Relaxed structures: AlAs0.8125Sb0.1875/In0.6875Ga0.3125As0.8125Sb0.1875 on InP(001)

Each layer is strained to the substrate's lattice, and an alloy is one quasirandom cell.

A superlattice of the two layers (Al24As40Ga6In18Sb8), relaxed in r2SCAN:
96
Lattice="8.3226 0 0 0 8.3226 0 0 0 35.4537" pbc="T T T"
Al 4.166 0.004 0.683
Al 8.317 0.02 0.705
Al 4.144 4.156 0.743
Al 0.016 4.142 0.751
As 2.081 0.02 2.06
As 6.242 0.022 2.066
As 2.077 4.142 2.115
As 6.245 4.14 2.084
Al 6.325 6.245 3.396
Al 1.998 6.252 3.406
Al 2.088 2.071 3.488
Al 6.235 2.078 3.482
As 8.322 2.077 4.831
As 8.32 6.246 4.835
As 4.163 2.078 4.888
Sb 4.164 6.246 4.894
Al 8.322 0.008 6.198
Al 0.001 4.153 6.199
Al 4.163 0.1 6.36
Al 4.162 4.063 6.358
As 2.022 0.018 7.636
As 6.302 0.018 7.635
As 2.024 4.144 7.644
As 6.301 4.144 7.644
Al 1.959 2.076 9.02
Al 6.366 2.074 9.017
Al 1.976 6.248 8.995
Al 6.349 6.25 8.993
As 0 2.073 10.486
Sb 4.165 2.063 10.484
As -0.001 6.252 10.474
Sb 4.164 6.262 10.48
Al 8.317 4.152 11.833
Al 0.004 0.014 11.871
Al 4.17 4.164 12.038
Al 4.163 8.322 12.106
As 2.017 4.148 13.266
As 6.308 4.15 13.3
As 2.002 0.016 13.364
As 6.327 0.017 13.358
Al 1.942 6.196 14.644
Al 2.034 2.133 14.712
Al 6.293 2.109 14.729
Al 6.392 6.22 14.664
As 4.155 2.14 15.996
Sb 4.158 6.212 16.034
As 0.011 2.199 16.141
As 0.016 6.12 16.159
In 0.067 0.007 17.585
In 4.06 0.112 17.623
Ga 0 4.146 17.68
In 4.196 4.078 17.777
As 1.966 4.134 19.167
As 6.39 4.137 19.242
As 2.056 0.03 19.254
Sb 6.234 0.016 19.273
In 2.038 2.108 20.824
In 2.054 6.217 20.754
In 6.289 6.158 20.927
In 6.303 2.155 20.965
As 4.125 2.13 22.413
As 4.108 6.189 22.368
As 0.06 2.012 22.525
As 0.079 6.312 22.479
Ga 0.114 8.319 23.918
In 4.046 8.302 23.917
In 0.037 4.169 23.995
In 4.115 4.182 24.032
As 6.258 4.223 25.533
Sb 6.352 8.243 25.463
As 1.963 0.011 25.554
As 2.053 4.142 25.623
Ga 1.968 6.224 26.924
Ga 2.026 2.095 27.003
Ga 6.382 6.145 27.008
In 6.257 2.148 27.105
Sb 4.148 6.238 28.362
As 4.012 2.111 28.452
As 0.044 6.109 28.476
As 0.117 2.188 28.567
In 4.03 0.073 30.045
In 0.084 8.289 29.955
In 4.131 4.118 30.124
Ga 0.058 4.165 30.053
As 6.364 4.149 31.524
Sb 6.244 0.01 31.64
As 1.975 4.173 31.604
As 2.033 8.312 31.685
In 2.05 2.102 33.207
In 2.06 6.22 33.236
In 6.275 2.199 33.275
In 6.262 6.123 33.262
As 0.02 2.104 34.849
As 4.145 2.114 34.809
As 4.154 6.207 34.828
As 0.006 6.22 34.872
